Relaxed crystal structures

V3O5 (Cc), relaxed in r2SCAN+U:
{"group": "Cc", "cell": {"a": 12.488, "b": 4.902, "c": 5.385, "beta": 103.51}, "sites": [["V", "4a", 0.253, 0.2328, 0.526], ["V", "4a", 0.0658, 0.2548, 0.0843], ["V", "4a", 0.9338, 0.2433, 0.4412], ["O", "4a", 0.0007, 0.938, 0.2641], ["O", "4a", 0.0959, 0.3927, 0.4464], ["O", "4a", 0.9094, 0.4148, 0.0955], ["O", "4a", 0.2058, 0.9184, 0.6854], ["O", "4a", 0.8047, 0.9231, 0.8746]]}

V5O8 (P-1), relaxed in r2SCAN+U:
{"group": "P-1", "cell": {"a": 5.032, "b": 5.496, "c": 5.712, "alpha": 72.3, "beta": 89.06, "gamma": 63.17}, "sites": [["V", "1a", 0, 0, 0], ["V", "2i", 0.216, 0.5478, 0.6306], ["V", "2i", 0.4682, 0.051, 0.2491], ["O", "2i", 0.0416, 0.2249, 0.1921], ["O", "2i", 0.0859, 0.245, 0.6842], ["O", "2i", 0.4515, 0.7744, 0.0703], ["O", "2i", 0.4776, 0.7357, 0.5506]]}

V5O8 (C2/m), relaxed in r2SCAN+U:
{"group": "C2/m", "cell": {"a": 9.609, "b": 5.858, "c": 4.92, "beta": 93.88}, "sites": [["V", "2a", 0, 0, 0], ["V", "4h", 0, 0.2539, 0.5], ["V", "4i", 0.2867, 0, -0.0447], ["O", "4i", 0.1065, 0, 0.33], ["O", "4i", 0.1024, 0.5, 0.3368], ["O", "8j", 0.1293, 0.2285, 0.8516]]}
